Relaxed crystal structures

Sr2WO5 (Pnma), relaxed in r2SCANh:
{"group": "Pnma", "cell": {"a": 7.197, "b": 5.538, "c": 10.919}, "sites": [["Sr", "4c", 0.0213, 0.25, 0.2167], ["Sr", "4c", 0.3159, 0.25, 0.9146], ["W", "4c", 0.3122, 0.25, 0.5644], ["O", "4a", 0, 0, 0], ["O", "4c", 0.2275, 0.25, 0.3957], ["O", "4c", 0.4592, 0.25, 0.704], ["O", "8d", 0.161, 0.0023, 0.6099]]}

Sr16W7SeO40 (Pm), relaxed in r2SCANh:
{"group": "Pm", "cell": {"a": 7.175, "b": 11.039, "c": 10.899, "beta": 90.24}, "sites": [["Se", "1a", 0.3291, 0, 0.5592], ["W", "1b", 0.3086, 0.5, 0.566], ["W", "1a", 0.8079, 0, 0.9361], ["W", "1b", 0.8126, 0.5, 0.9351], ["W", "2c", 0.1883, 0.25, 0.0644], ["W", "2c", 0.6896, 0.2512, 0.4346], ["Sr", "1a", 0.023, 0, 0.2172], ["Sr", "1b", 0.0247, 0.5, 0.2159], ["Sr", "1a", 0.5213, 0, 0.2851], ["Sr", "1b", 0.5207, 0.5, 0.2817], ["Sr", "2c", 0.4746, 0.2395, 0.7128], ["Sr", "2c", 0.9781, 0.2487, 0.7843], ["Sr", "1a", 0.3085, 0, 0.9093], ["Sr", "1b", 0.3192, 0.5, 0.9126], ["Sr", "1a", 0.8596, 0, 0.5773], ["Sr", "1b", 0.8073, 0.5, 0.5888], ["Sr", "2c", 0.1928, 0.2457, 0.4164], ["Sr", "2c", 0.6822, 0.2498, 0.0856], ["O", "1a", 0.2209, 0, 0.4055], ["O", "1b", 0.231, 0.5, 0.3966], ["O", "1a", 0.7279, 0, 0.1054], ["O", "1b", 0.7287, 0.5, 0.1044], ["O", "2c", 0.2721, 0.2488, 0.8953], ["O", "2c", 0.7743, 0.2424, 0.6019], ["O", "1a", 0.4574, 0, 0.696], ["O", "1b", 0.4609, 0.5, 0.7027], ["O", "1a", 0.9584, 0, 0.7981], ["O", "1b", 0.959, 0.5, 0.795], ["O", "2c", 0.0434, 0.252, 0.2049], ["O", "2c", 0.5358, 0.2505, 0.2975], ["O", "2c", -0.0035, 0.1262, 0.0006], ["O", "2c", 0.0014, 0.3754, -0.0005], ["O", "2c", 0.4917, 0.1172, 0.4966], ["O", "2c", 0.502, 0.3725, 0.5024], ["O", "2c", 0.1805, 0.1179, 0.6067], ["O", "2c", 0.1585, 0.3754, 0.6104], ["O", "2c", 0.6554, 0.1233, 0.8901], ["O", "2c", 0.6615, 0.3756, 0.8894], ["O", "2c", 0.3378, 0.1248, 0.1102], ["O", "2c", 0.3426, 0.3737, 0.1087], ["O", "2c", 0.8353, 0.1263, 0.3837], ["O", "2c", 0.8389, 0.3743, 0.3902]]}

Sr16W7PoO40 (P1), relaxed in r2SCANh:
{"group": "P1", "cell": {"a": 7.346, "b": 11.093, "c": 10.916, "alpha": 90.06, "beta": 89.96, "gamma": 89.96}, "sites": [["Po", "1a", 0.3227, -0.0041, 0.5622], ["W", "1a", 0.3205, 0.4985, 0.5648], ["W", "1a", 0.8149, 0.0071, 0.9355], ["W", "1a", 0.8169, 0.5072, 0.9356], ["W", "1a", 0.1848, 0.2581, 0.0653], ["W", "1a", 0.1841, 0.7568, 0.0647], ["W", "1a", 0.6851, 0.253, 0.4341], ["W", "1a", 0.6875, 0.7451, 0.4352], ["Sr", "1a", 0.0126, 0.009, 0.2184], ["Sr", "1a", 0.0146, 0.509, 0.2181], ["Sr", "1a", 0.5153, -0.0006, 0.2751], ["Sr", "1a", 0.5115, 0.4981, 0.2772], ["Sr", "1a", 0.4887, 0.2465, 0.7218], ["Sr", "1a", 0.4894, 0.7465, 0.7255], ["Sr", "1a", 0.9909, 0.2577, 0.7782], ["Sr", "1a", 0.9888, 0.7601, 0.7786], ["Sr", "1a", 0.3095, 0.0078, 0.9189], ["Sr", "1a", 0.3168, 0.505, 0.9157], ["Sr", "1a", 0.8378, 0.0058, 0.5809], ["Sr", "1a", 0.8217, 0.5012, 0.5867], ["Sr", "1a", 0.1743, 0.2561, 0.4156], ["Sr", "1a", 0.1796, 0.7465, 0.4139], ["Sr", "1a", 0.6891, 0.2571, 0.0847], ["Sr", "1a", 0.6866, 0.7554, 0.085], ["O", "1a", 0.4651, 0.8448, 0.4992], ["O", "1a", 0.4735, 0.3503, 0.4968], ["O", "1a", 0.5402, 0.0978, 0.5029], ["O", "1a", 0.5313, 0.5989, 0.4995], ["O", "1a", 1.0309, 0.893, -0.0051], ["O", "1a", 1.0312, 0.3949, -0.006], ["O", "1a", -0.0279, 0.143, 1.0059], ["O", "1a", -0.031, 0.6433, 1.0067], ["O", "1a", 0.2251, 0.0088, 0.3885], ["O", "1a", 0.2305, 0.5045, 0.3966], ["O", "1a", 0.732, -0.0101, 0.1037], ["O", "1a", 0.7314, 0.4898, 0.1036], ["O", "1a", 0.7715, 0.2582, 0.602], ["O", "1a", 0.7675, 0.7516, 0.603], ["O", "1a", 0.2706, 0.2426, 0.8983], ["O", "1a", 0.2679, 0.7375, 0.8978], ["O", "1a", 0.4556, 0.977, 0.7185], ["O", "1a", 0.4592, 0.4769, 0.7049], ["O", "1a", 0.9562, 1.0255, 0.7966], ["O", "1a", 0.9555, 0.5275, 0.7952], ["O", "1a", 0.5474, 0.229, 0.2943], ["O", "1a", 0.5474, 0.7266, 0.2951], ["O", "1a", 0.0405, 0.2776, 0.2032], ["O", "1a", 0.0425, 0.7753, 0.2045], ["O", "1a", 0.1913, 0.1447, 0.6146], ["O", "1a", 0.2041, 0.6335, 0.6153], ["O", "1a", 0.6376, 0.1143, 0.8992], ["O", "1a", 0.6366, 0.6133, 0.8983], ["O", "1a", 0.8047, 0.3868, 0.3851], ["O", "1a", 0.7973, 0.8833, 0.3868], ["O", "1a", 0.3619, 0.3648, 0.1054], ["O", "1a", 0.3624, 0.8635, 0.1038], ["O", "1a", 0.1233, 0.8806, 0.6009], ["O", "1a", 0.1413, 0.3915, 0.6054], ["O", "1a", 0.7027, 0.8685, 0.8851], ["O", "1a", 0.7034, 0.3691, 0.8841], ["O", "1a", 0.86, 0.1419, 0.3931], ["O", "1a", 0.8648, 0.6383, 0.3945], ["O", "1a", 0.2992, 0.1208, 0.118], ["O", "1a", 0.2983, 0.619, 0.117]]}

Ba2CaPoO6 (Fm-3m), no spin, relaxed in r2SCANh:
{"group": "Fm-3m", "cell": {"a": 8.561}, "sites": [["Ba", "8c", 0.25, 0.25, 0.25], ["Ca", "4b", 0.5, 0.5, 0.5], ["Po", "4a", 0, 0, 0], ["O", "24e", 0.2361, 0, 0]]}

Sr16OsW7O40 (P1), relaxed in r2SCANh:
{"group": "P1", "cell": {"a": 7.263, "b": 11.042, "c": 10.915, "alpha": 89.99, "beta": 90.12, "gamma": 90.13}, "sites": [["Os", "1a", 0.3228, 0.9969, 0.5615], ["W", "1a", 0.3166, 0.4993, 0.565], ["W", "1a", 0.8137, 0.0062, 0.9364], ["W", "1a", 0.8169, 0.5055, 0.9351], ["W", "1a", 0.1835, 0.257, 0.0651], ["W", "1a", 0.1832, 0.7564, 0.0647], ["W", "1a", 0.6821, 0.2502, 0.4338], ["W", "1a", 0.6864, 0.7491, 0.437], ["Sr", "1a", 0.016, 0.0066, 0.2188], ["Sr", "1a", 0.0152, 0.5078, 0.2204], ["Sr", "1a", 0.5168, 0.9966, 0.2805], ["Sr", "1a", 0.5141, 0.4991, 0.2798], ["Sr", "1a", 0.4799, 0.2432, 0.717], ["Sr", "1a", 0.4854, 0.7508, 0.7195], ["Sr", "1a", 0.9856, 0.2553, 0.7788], ["Sr", "1a", 0.9836, 0.7576, 0.782], ["Sr", "1a", 0.3147, 0.0045, 0.9151], ["Sr", "1a", 0.3207, 0.5029, 0.9137], ["Sr", "1a", 0.8376, 0.007, 0.5818], ["Sr", "1a", 0.8174, 0.5007, 0.5864], ["Sr", "1a", 0.1825, 0.2484, 0.4176], ["Sr", "1a", 0.1823, 0.7512, 0.4166], ["Sr", "1a", 0.6783, 0.2533, 0.0849], ["Sr", "1a", 0.6758, 0.7519, 0.0836], ["O", "1a", 0.4721, 0.8536, 0.4991], ["O", "1a", 0.4729, 0.3566, 0.4964], ["O", "1a", 0.5247, 0.1052, 0.5009], ["O", "1a", 0.5292, 0.6064, 0.5031], ["O", "1a", 0.0238, 0.9002, 1.0002], ["O", "1a", 0.0263, 0.4016, 0.9996], ["O", "1a", 0.9727, 0.1509, 0.0021], ["O", "1a", 0.9744, 0.6515, 0.0014], ["O", "1a", 0.2291, 0.0095, 0.3966], ["O", "1a", 0.2299, 0.5104, 0.3971], ["O", "1a", 0.7285, 0.9992, 0.1045], ["O", "1a", 0.7287, 0.5008, 0.103], ["O", "1a", 0.7693, 0.2552, 0.6018], ["O", "1a", 0.7732, 0.759, 0.6047], ["O", "1a", 0.2701, 0.2508, 0.8967], ["O", "1a", 0.2717, 0.7524, 0.8963], ["O", "1a", 0.4577, 0.9895, 0.7042], ["O", "1a", 0.4602, 0.4793, 0.7038], ["O", "1a", 0.9577, 0.022, 0.7974], ["O", "1a", 0.9599, 0.5239, 0.7957], ["O", "1a", 0.5382, 0.2306, 0.2951], ["O", "1a", 0.5449, 0.7325, 0.296], ["O", "1a", 0.0439, 0.2751, 0.2055], ["O", "1a", 0.0448, 0.7726, 0.2062], ["O", "1a", 0.1867, 0.1332, 0.6144], ["O", "1a", 0.1971, 0.6349, 0.6164], ["O", "1a", 0.6388, 0.117, 0.8954], ["O", "1a", 0.6418, 0.6166, 0.8924], ["O", "1a", 0.8033, 0.3857, 0.3846], ["O", "1a", 0.8085, 0.8851, 0.3873], ["O", "1a", 0.361, 0.3675, 0.1053], ["O", "1a", 0.3585, 0.8683, 0.1062], ["O", "1a", 0.1426, 0.8901, 0.6057], ["O", "1a", 0.1394, 0.3891, 0.6048], ["O", "1a", 0.6897, 0.8715, 0.8865], ["O", "1a", 0.6948, 0.3704, 0.8859], ["O", "1a", 0.8576, 0.1399, 0.3909], ["O", "1a", 0.862, 0.6391, 0.3967], ["O", "1a", 0.3057, 0.1214, 0.1135], ["O", "1a", 0.3089, 0.6217, 0.1123]]}

Sr16UW7O40 (P1), relaxed in r2SCANh:
{"group": "P1", "cell": {"a": 7.423, "b": 11.141, "c": 10.869, "alpha": 90.2, "beta": 89.97, "gamma": 89.96}, "sites": [["U", "1a", 0.3181, 0.9959, 0.559], ["W", "1a", 0.3252, 0.4997, 0.5659], ["W", "1a", 0.8172, 0.0056, 0.929], ["W", "1a", 0.8125, 0.509, 0.9389], ["W", "1a", 0.1835, 0.2589, 0.0642], ["W", "1a", 0.1838, 0.7568, 0.0653], ["W", "1a", 0.6875, 0.2523, 0.4373], ["W", "1a", 0.686, 0.7448, 0.4301], ["Sr", "1a", 0.0077, 0.014, 0.2187], ["Sr", "1a", 0.0098, 0.5047, 0.2192], ["Sr", "1a", 0.5085, 1.0016, 0.267], ["Sr", "1a", 0.5107, 0.4929, 0.2774], ["Sr", "1a", 0.4918, 0.2553, 0.7215], ["Sr", "1a", 0.4967, 0.7364, 0.7323], ["Sr", "1a", 0.992, 0.2568, 0.7784], ["Sr", "1a", 0.9986, 0.7656, 0.7676], ["Sr", "1a", 0.3002, 0.0103, 0.9183], ["Sr", "1a", 0.3137, 0.5046, 0.9193], ["Sr", "1a", 0.8285, -0.0007, 0.5784], ["Sr", "1a", 0.8228, 0.502, 0.5852], ["Sr", "1a", 0.1653, 0.2605, 0.4204], ["Sr", "1a", 0.1879, 0.7365, 0.4071], ["Sr", "1a", 0.6882, 0.254, 0.0801], ["Sr", "1a", 0.6972, 0.7612, 0.0869], ["O", "1a", 0.4623, 0.8475, 0.4851], ["O", "1a", 0.4722, 0.3538, 0.4962], ["O", "1a", 0.5463, 0.1093, 0.5178], ["O", "1a", 0.5332, 0.6003, 0.4978], ["O", "1a", 0.0309, 0.8894, 0.9926], ["O", "1a", 0.0338, 0.3921, 0.9905], ["O", "1a", 0.9738, 0.14, -0.0008], ["O", "1a", 0.9614, 0.6377, 0.017], ["O", "1a", 0.2308, 0.0327, 0.3837], ["O", "1a", 0.2291, 0.5039, 0.3986], ["O", "1a", 0.7304, 0.9941, 0.0973], ["O", "1a", 0.7324, 0.4774, 0.1065], ["O", "1a", 0.7749, 0.2713, 0.6045], ["O", "1a", 0.7582, 0.7594, 0.5992], ["O", "1a", 0.2745, 0.2428, 0.8981], ["O", "1a", 0.2587, 0.7278, 0.8987], ["O", "1a", 0.4214, 0.9531, 0.722], ["O", "1a", 0.4649, 0.4832, 0.7069], ["O", "1a", 0.9629, 0.0182, 0.7913], ["O", "1a", 0.9409, 0.5378, 0.796], ["O", "1a", 0.556, 0.2254, 0.2952], ["O", "1a", 0.5513, 0.7175, 0.2893], ["O", "1a", 0.0363, 0.2726, 0.2015], ["O", "1a", 0.0464, 0.7845, 0.2055], ["O", "1a", 0.1913, 0.1457, 0.6208], ["O", "1a", 0.213, 0.6369, 0.6153], ["O", "1a", 0.6438, 0.1107, 0.8842], ["O", "1a", 0.6266, 0.6112, 0.9123], ["O", "1a", 0.8045, 0.3867, 0.3855], ["O", "1a", 0.7836, 0.8851, 0.3772], ["O", "1a", 0.357, 0.3641, 0.109], ["O", "1a", 0.3663, 0.8603, 0.0986], ["O", "1a", 0.1066, 0.8812, 0.5785], ["O", "1a", 0.1481, 0.3963, 0.6133], ["O", "1a", 0.7108, 0.8653, 0.8805], ["O", "1a", 0.7069, 0.3693, 0.8834], ["O", "1a", 0.863, 0.1427, 0.4006], ["O", "1a", 0.8687, 0.6415, 0.3945], ["O", "1a", 0.2972, 0.1211, 0.1157], ["O", "1a", 0.2865, 0.6183, 0.1229]]}

Sr15SnW8O40 (P1), relaxed in r2SCAN:
{"group": "P1", "cell": {"a": 7.354, "b": 11.105, "c": 10.95, "alpha": 89.96, "beta": 90.02, "gamma": 89.93}, "sites": [["Sn", "1a", 0.4693, 0.5324, 0.2653], ["W", "1a", 0.317, 1.0042, 0.5631], ["W", "1a", 0.3268, 0.4988, 0.5651], ["W", "1a", 0.8047, 0.0141, 0.9399], ["W", "1a", 0.8169, 0.505, 0.9181], ["W", "1a", 0.1834, 0.2573, 0.0553], ["W", "1a", 0.1697, 0.7596, 0.065], ["W", "1a", 0.6863, 0.2533, 0.4311], ["W", "1a", 0.6808, 0.7536, 0.4428], ["Sr", "1a", 0.0061, 0.007, 0.2191], ["Sr", "1a", -0.0112, 0.5182, 0.2278], ["Sr", "1a", 0.5075, 1.0001, 0.2769], ["Sr", "1a", 0.4908, 0.2398, 0.7249], ["Sr", "1a", 0.4855, 0.7582, 0.7209], ["Sr", "1a", 0.9965, 0.2625, 0.7655], ["Sr", "1a", 0.9878, 0.7659, 0.7812], ["Sr", "1a", 0.3237, -0.0007, 0.9228], ["Sr", "1a", 0.2961, 0.5167, 0.914], ["Sr", "1a", 0.8361, 0.0104, 0.5785], ["Sr", "1a", 0.8354, 0.5049, 0.5791], ["Sr", "1a", 0.1959, 0.2539, 0.4002], ["Sr", "1a", 0.1723, 0.7581, 0.4185], ["Sr", "1a", 0.6873, 0.2719, 0.0907], ["Sr", "1a", 0.6732, 0.7523, 0.0762], ["O", "1a", 0.4702, 0.8494, 0.5014], ["O", "1a", 0.4774, 0.3541, 0.4995], ["O", "1a", 0.5219, 0.0973, 0.4982], ["O", "1a", 0.5361, 0.6012, 0.5192], ["O", "1a", 0.031, 0.8926, 0.9951], ["O", "1a", 0.0318, 0.385, 0.9748], ["O", "1a", 0.9529, 0.139, 0.0177], ["O", "1a", 0.9795, 0.6455, -0.0053], ["O", "1a", 0.2231, -0.0018, 0.3955], ["O", "1a", 0.2458, 0.5258, 0.3824], ["O", "1a", 0.7239, 0.9763, 0.1052], ["O", "1a", 0.7432, 0.4947, 0.0813], ["O", "1a", 0.7673, 0.2459, 0.5996], ["O", "1a", 0.7729, 0.7654, 0.6055], ["O", "1a", 0.2532, 0.2149, 0.8903], ["O", "1a", 0.28, 0.7469, 0.9008], ["O", "1a", 0.4482, 0.9872, 0.7077], ["O", "1a", 0.4196, 0.4622, 0.7146], ["O", "1a", 0.9396, 0.0313, 0.7975], ["O", "1a", 0.9757, 0.5277, 0.7869], ["O", "1a", 0.5408, 0.2262, 0.2956], ["O", "1a", 0.5355, 0.72, 0.3013], ["O", "1a", 0.0519, 0.2944, 0.1968], ["O", "1a", 0.0272, 0.7691, 0.2044], ["O", "1a", 0.189, 0.1384, 0.605], ["O", "1a", 0.2017, 0.6339, 0.6108], ["O", "1a", 0.6223, 0.1185, 0.9094], ["O", "1a", 0.6457, 0.6149, 0.874], ["O", "1a", 0.8157, 0.3825, 0.3864], ["O", "1a", 0.7932, 0.8862, 0.3833], ["O", "1a", 0.3726, 0.3587, 0.073], ["O", "1a", 0.3515, 0.8606, 0.1151], ["O", "1a", 0.1425, 0.8913, 0.6087], ["O", "1a", 0.1316, 0.3943, 0.5736], ["O", "1a", 0.6952, 0.8721, 0.8857], ["O", "1a", 0.708, 0.3678, 0.8644], ["O", "1a", 0.8585, 0.1403, 0.3866], ["O", "1a", 0.8607, 0.6447, 0.4033], ["O", "1a", 0.286, 0.1192, 0.1208], ["O", "1a", 0.2941, 0.6164, 0.1215]]}

Sr16W8O39S (P1), relaxed in r2SCAN:
{"group": "P1", "cell": {"a": 7.557, "b": 11.25, "c": 10.809, "alpha": 89.63, "beta": 89.76, "gamma": 90.68}, "sites": [["S", "1a", 0.4759, 0.3606, 0.4518], ["W", "1a", 0.3219, 0.9985, 0.5662], ["W", "1a", 0.2917, 0.5192, 0.5633], ["W", "1a", 0.8173, 0.0125, 0.9327], ["W", "1a", 0.8058, 0.5098, 0.9375], ["W", "1a", 0.1859, 0.2594, 0.0678], ["W", "1a", 0.1884, 0.7658, 0.0585], ["W", "1a", 0.7261, 0.2162, 0.441], ["W", "1a", 0.6654, 0.7479, 0.4338], ["Sr", "1a", -0.0083, 0.0251, 0.2324], ["Sr", "1a", -0.0011, 0.4999, 0.2247], ["Sr", "1a", 0.5011, 0.9811, 0.2686], ["Sr", "1a", 0.4834, 0.5302, 0.2572], ["Sr", "1a", 0.4917, 0.2573, 0.7239], ["Sr", "1a", 0.4899, 0.7444, 0.7247], ["Sr", "1a", 0.9846, 0.2686, 0.7829], ["Sr", "1a", 0.9869, 0.7509, 0.78], ["Sr", "1a", 0.2924, 0.0182, 0.9027], ["Sr", "1a", 0.2952, 0.5075, 0.9148], ["Sr", "1a", 0.7895, -0.0216, 0.6107], ["Sr", "1a", 0.7891, 0.4925, 0.5759], ["Sr", "1a", 0.1516, 0.2483, 0.4326], ["Sr", "1a", 0.1177, 0.765, 0.4247], ["Sr", "1a", 0.6685, 0.2575, 0.079], ["Sr", "1a", 0.7005, 0.7626, 0.0744], ["O", "1a", 0.4716, 0.8574, 0.4939], ["O", "1a", 0.551, 0.0986, 0.506], ["O", "1a", 0.5091, 0.6221, 0.5042], ["O", "1a", 0.0404, 0.8852, 0.9784], ["O", "1a", 0.0284, 0.3872, 1.0009], ["O", "1a", 0.9655, 0.139, 0.0141], ["O", "1a", 0.9543, 0.638, 0.0085], ["O", "1a", 0.2428, 0.0135, 0.3989], ["O", "1a", 0.212, 0.5445, 0.3985], ["O", "1a", 0.7433, 0.9743, 0.0976], ["O", "1a", 0.7256, 0.4802, 0.106], ["O", "1a", 0.7686, 0.2568, 0.6158], ["O", "1a", 0.7723, 0.7497, 0.6019], ["O", "1a", 0.265, 0.2447, 0.8956], ["O", "1a", 0.2611, 0.7254, 0.891], ["O", "1a", 0.4585, 0.9663, 0.7065], ["O", "1a", 0.44, 0.4861, 0.6981], ["O", "1a", 0.9629, 0.0429, 0.7968], ["O", "1a", 0.9451, 0.522, 0.7953], ["O", "1a", 0.6617, 0.1726, 0.2823], ["O", "1a", 0.5523, 0.7452, 0.2802], ["O", "1a", 0.0603, 0.2654, 0.2142], ["O", "1a", 0.0611, 0.7951, 0.2024], ["O", "1a", 0.2377, 0.1387, 0.6246], ["O", "1a", 0.1906, 0.6513, 0.6239], ["O", "1a", 0.6366, 0.1108, 0.896], ["O", "1a", 0.63, 0.6117, 0.8994], ["O", "1a", 0.8558, 0.3507, 0.3986], ["O", "1a", 0.805, 0.8785, 0.3931], ["O", "1a", 0.3609, 0.3657, 0.1058], ["O", "1a", 0.3761, 0.8629, 0.0802], ["O", "1a", 0.1373, 0.9011, 0.6104], ["O", "1a", 0.1274, 0.4053, 0.6016], ["O", "1a", 0.7238, 0.8731, 0.8671], ["O", "1a", 0.7, 0.37, 0.8822], ["O", "1a", 0.9074, 0.1115, 0.4458], ["O", "1a", 0.8252, 0.6309, 0.3854], ["O", "1a", 0.3017, 0.121, 0.1109], ["O", "1a", 0.2735, 0.6203, 0.1143]]}

Sr15W8PoO40 (P1), relaxed in r2SCAN:
{"group": "P1", "cell": {"a": 7.204, "b": 11.227, "c": 11.076, "alpha": 91.35, "beta": 89.64, "gamma": 90.16}, "sites": [["Po", "1a", 0.435, 0.517, 0.2486], ["W", "1a", 0.3178, 0.9998, 0.5637], ["W", "1a", 0.3265, 0.4943, 0.5697], ["W", "1a", 0.8093, 0.0077, 0.9382], ["W", "1a", 0.82, 0.508, 0.93], ["W", "1a", 0.167, 0.2609, 0.0659], ["W", "1a", 0.1912, 0.7662, 0.0504], ["W", "1a", 0.6904, 0.2464, 0.4409], ["W", "1a", 0.682, 0.745, 0.4379], ["Sr", "1a", 0.0178, 0.0011, 0.2218], ["Sr", "1a", -0.0367, 0.5021, 0.2377], ["Sr", "1a", 0.5173, 1.0028, 0.2812], ["Sr", "1a", 0.4873, 0.2466, 0.7237], ["Sr", "1a", 0.4768, 0.7543, 0.7168], ["Sr", "1a", 0.9839, 0.2561, 0.779], ["Sr", "1a", 0.9776, 0.7562, 0.7769], ["Sr", "1a", 0.314, 0.0096, 0.9119], ["Sr", "1a", 0.3062, 0.4951, 0.911], ["Sr", "1a", 0.8264, 0.003, 0.5834], ["Sr", "1a", 0.8283, 0.5037, 0.59], ["Sr", "1a", 0.1816, 0.2499, 0.4177], ["Sr", "1a", 0.1716, 0.7542, 0.4156], ["Sr", "1a", 0.6526, 0.2524, 0.0859], ["Sr", "1a", 0.6784, 0.7537, 0.0777], ["O", "1a", 0.473, 0.8442, 0.4923], ["O", "1a", 0.4902, 0.3432, 0.5154], ["O", "1a", 0.522, 0.0931, 0.497], ["O", "1a", 0.5234, 0.6001, 0.5075], ["O", "1a", 0.0088, 0.9101, 1.011], ["O", "1a", 0.0157, 0.4104, 1.0148], ["O", "1a", 0.9709, 0.1653, 0.0012], ["O", "1a", 0.9972, 0.6593, -0.0167], ["O", "1a", 0.2247, -0.0051, 0.3979], ["O", "1a", 0.2477, 0.4759, 0.3959], ["O", "1a", 0.725, 1.0194, 0.1046], ["O", "1a", 0.719, 0.5318, 0.0881], ["O", "1a", 0.7748, 0.2317, 0.6088], ["O", "1a", 0.769, 0.7605, 0.6013], ["O", "1a", 0.2692, 0.2638, 0.8995], ["O", "1a", 0.2614, 0.7932, 0.8808], ["O", "1a", 0.4652, 0.98, 0.6987], ["O", "1a", 0.4566, 0.4787, 0.7094], ["O", "1a", 0.9629, 0.0244, 0.8042], ["O", "1a", 0.9855, 0.5029, 0.7987], ["O", "1a", 0.5477, 0.226, 0.3035], ["O", "1a", 0.5512, 0.7066, 0.2925], ["O", "1a", 0.0473, 0.2827, 0.2119], ["O", "1a", 0.0664, 0.7542, 0.1983], ["O", "1a", 0.1914, 0.131, 0.6167], ["O", "1a", 0.1853, 0.6252, 0.6095], ["O", "1a", 0.6367, 0.1197, 0.8947], ["O", "1a", 0.6736, 0.623, 0.8647], ["O", "1a", 0.8374, 0.3714, 0.4077], ["O", "1a", 0.8039, 0.8732, 0.3768], ["O", "1a", 0.363, 0.3756, 0.1042], ["O", "1a", 0.3497, 0.8851, 0.1081], ["O", "1a", 0.1426, 0.8861, 0.605], ["O", "1a", 0.1428, 0.3852, 0.6017], ["O", "1a", 0.6829, 0.8764, 0.8886], ["O", "1a", 0.6894, 0.3748, 0.8875], ["O", "1a", 0.8605, 0.1293, 0.3944], ["O", "1a", 0.8705, 0.6356, 0.4096], ["O", "1a", 0.3057, 0.1337, 0.1109], ["O", "1a", 0.3669, 0.6526, 0.0574]]}

Sr15HgW8O40 (P1), relaxed in r2SCAN:
{"group": "P1", "cell": {"a": 7.367, "b": 11.097, "c": 10.861, "alpha": 90.34, "beta": 90.29, "gamma": 89.6}, "sites": [["Hg", "1a", 0.7651, 0.523, 0.6253], ["W", "1a", 0.3239, 0.9981, 0.5637], ["W", "1a", 0.3037, 0.4907, 0.5666], ["W", "1a", 0.8147, 0.0076, 0.9335], ["W", "1a", 0.8175, 0.5061, 0.9411], ["W", "1a", 0.1818, 0.2563, 0.0648], ["W", "1a", 0.187, 0.7577, 0.0621], ["W", "1a", 0.6866, 0.2555, 0.4365], ["W", "1a", 0.6955, 0.7545, 0.4356], ["Sr", "1a", 0.0117, 0.0036, 0.2181], ["Sr", "1a", 0.0184, 0.5147, 0.2278], ["Sr", "1a", 0.5128, 1.0012, 0.2814], ["Sr", "1a", 0.5225, 0.4985, 0.2857], ["Sr", "1a", 0.4869, 0.2395, 0.7227], ["Sr", "1a", 0.4899, 0.7542, 0.7195], ["Sr", "1a", 0.9863, 0.2704, 0.7714], ["Sr", "1a", 0.9931, 0.7515, 0.7713], ["Sr", "1a", 0.3088, 0.007, 0.9165], ["Sr", "1a", 0.3356, 0.5026, 0.9222], ["Sr", "1a", 0.8473, 0.0099, 0.5768], ["Sr", "1a", 0.1914, 0.2429, 0.407], ["Sr", "1a", 0.1896, 0.7524, 0.4148], ["Sr", "1a", 0.6852, 0.2529, 0.0903], ["Sr", "1a", 0.6889, 0.7582, 0.0863], ["O", "1a", 0.47, 0.8519, 0.4985], ["O", "1a", 0.4658, 0.3512, 0.4994], ["O", "1a", 0.5245, 0.0968, 0.5002], ["O", "1a", 0.559, 0.5942, 0.5168], ["O", "1a", 0.0316, 0.8973, 0.9942], ["O", "1a", 0.0313, 0.403, 0.9867], ["O", "1a", 0.969, 0.1479, 0.0103], ["O", "1a", 0.976, 0.6436, -0.0108], ["O", "1a", 0.2232, 0.003, 0.3936], ["O", "1a", 0.2459, 0.5195, 0.3961], ["O", "1a", 0.729, 0.9921, 0.1033], ["O", "1a", 0.7327, 0.4993, 0.1057], ["O", "1a", 0.7646, 0.2418, 0.6035], ["O", "1a", 0.7729, 0.7801, 0.6016], ["O", "1a", 0.2635, 0.2407, 0.8971], ["O", "1a", 0.274, 0.744, 0.896], ["O", "1a", 0.4476, 0.9824, 0.7122], ["O", "1a", 0.4294, 0.4634, 0.7125], ["O", "1a", 0.9548, 0.0337, 0.796], ["O", "1a", 0.9367, 0.5129, 0.7753], ["O", "1a", 0.5382, 0.2307, 0.2978], ["O", "1a", 0.5411, 0.7242, 0.3023], ["O", "1a", 0.0392, 0.2901, 0.2016], ["O", "1a", 0.0318, 0.7684, 0.197], ["O", "1a", 0.1948, 0.1344, 0.6095], ["O", "1a", 0.2136, 0.6363, 0.6166], ["O", "1a", 0.6329, 0.1146, 0.9005], ["O", "1a", 0.6417, 0.6153, 0.8942], ["O", "1a", 0.7978, 0.3893, 0.3862], ["O", "1a", 0.7989, 0.8906, 0.3765], ["O", "1a", 0.3626, 0.3629, 0.1044], ["O", "1a", 0.359, 0.8651, 0.1096], ["O", "1a", 0.1454, 0.8879, 0.605], ["O", "1a", 0.1233, 0.3874, 0.5898], ["O", "1a", 0.7049, 0.8691, 0.8823], ["O", "1a", 0.6942, 0.37, 0.8922], ["O", "1a", 0.8588, 0.1449, 0.3858], ["O", "1a", 0.8718, 0.6491, 0.3931], ["O", "1a", 0.2954, 0.121, 0.1221], ["O", "1a", 0.3011, 0.6206, 0.1167]]}
